Relaxed surfaces of Pd5Ca6 (I4/mmm)

Miller indices refer to the conventional cell with roughly a = 3.5 Å, c = 40.1 Å. A slab's termination, or an adsorbate's site, needn't be the most stable one. Unless it was free, the lattice is the bulk crystal's, which may come from another functional.

A (001) slab with O added as an adsorbate (Ca12OPd10), relaxed in r2SCAN with the first 18 atoms held:
23
Lattice="3.5296 3.5296 0 -3.5296 3.5296 0 0 0 32.2992" pbc="T T F"
Ca 0 0 6.325
Ca 0 3.53 6.325
Pd -1.765 1.765 7.899
Pd 1.765 1.765 7.899
Ca 0 0 9.729
Ca 0 3.53 9.729
Pd -1.765 1.765 11.429
Pd 1.765 1.765 11.429
Ca 0 0 13.171
Ca 0 3.53 13.171
Pd -1.765 1.765 14.9
Pd 1.765 1.765 14.9
Ca 0 0 16.628
Ca 0 3.53 16.628
Pd -1.765 1.765 18.371
Pd 1.765 1.765 18.371
Ca 0 0 20.07
Ca 0 3.53 20.07
Pd -1.765 1.765 21.608
Pd 1.765 1.765 21.866
Ca 0 0 23.576
Ca 0 3.53 23.576
O -1.765 1.765 23.852

A (001) slab with OH added as an adsorbate (Ca12HOPd10), relaxed in r2SCAN with the first 18 atoms held:
24
Lattice="3.5296 3.5296 0 -3.5296 3.5296 0 0 0 32.2992" pbc="T T F"
Ca 0 0 6.325
Ca 0 3.53 6.325
Pd -1.765 1.765 7.899
Pd 1.765 1.765 7.899
Ca 0 0 9.729
Ca 0 3.53 9.729
Pd -1.765 1.765 11.429
Pd 1.765 1.765 11.429
Ca 0 0 13.171
Ca 0 3.53 13.171
Pd -1.765 1.765 14.9
Pd 1.765 1.765 14.9
Ca 0 0 16.628
Ca 0 3.53 16.628
Pd -1.765 1.765 18.371
Pd 1.765 1.765 18.371
Ca 0 0 20.07
Ca 0 3.53 20.07
Pd -1.651 1.765 21.835
Pd 1.652 1.765 21.836
Ca 0.002 3.672 23.521
Ca 0.002 6.917 23.521
O 0.02 5.294 25.075
H 0.022 5.294 26.032

A (001) slab with OH added as an adsorbate (Ca12HOPd10), relaxed in r2SCAN with the first 18 atoms held:
24
Lattice="3.5296 3.5296 0 -3.5296 3.5296 0 0 0 32.2992" pbc="T T F"
Ca 0 0 6.325
Ca 0 3.53 6.325
Pd -1.765 1.765 7.899
Pd 1.765 1.765 7.899
Ca 0 0 9.729
Ca 0 3.53 9.729
Pd -1.765 1.765 11.429
Pd 1.765 1.765 11.429
Ca 0 0 13.171
Ca 0 3.53 13.171
Pd -1.765 1.765 14.9
Pd 1.765 1.765 14.9
Ca 0 0 16.628
Ca 0 3.53 16.628
Pd -1.765 1.765 18.371
Pd 1.765 1.765 18.371
Ca 0 0 20.07
Ca 0 3.53 20.07
Pd -1.745 1.745 21.646
Pd 1.726 1.804 22.004
Ca -3.516 3.516 23.594
Ca -0.045 3.574 23.62
O -1.941 1.941 24.592
H -1.934 1.934 25.561
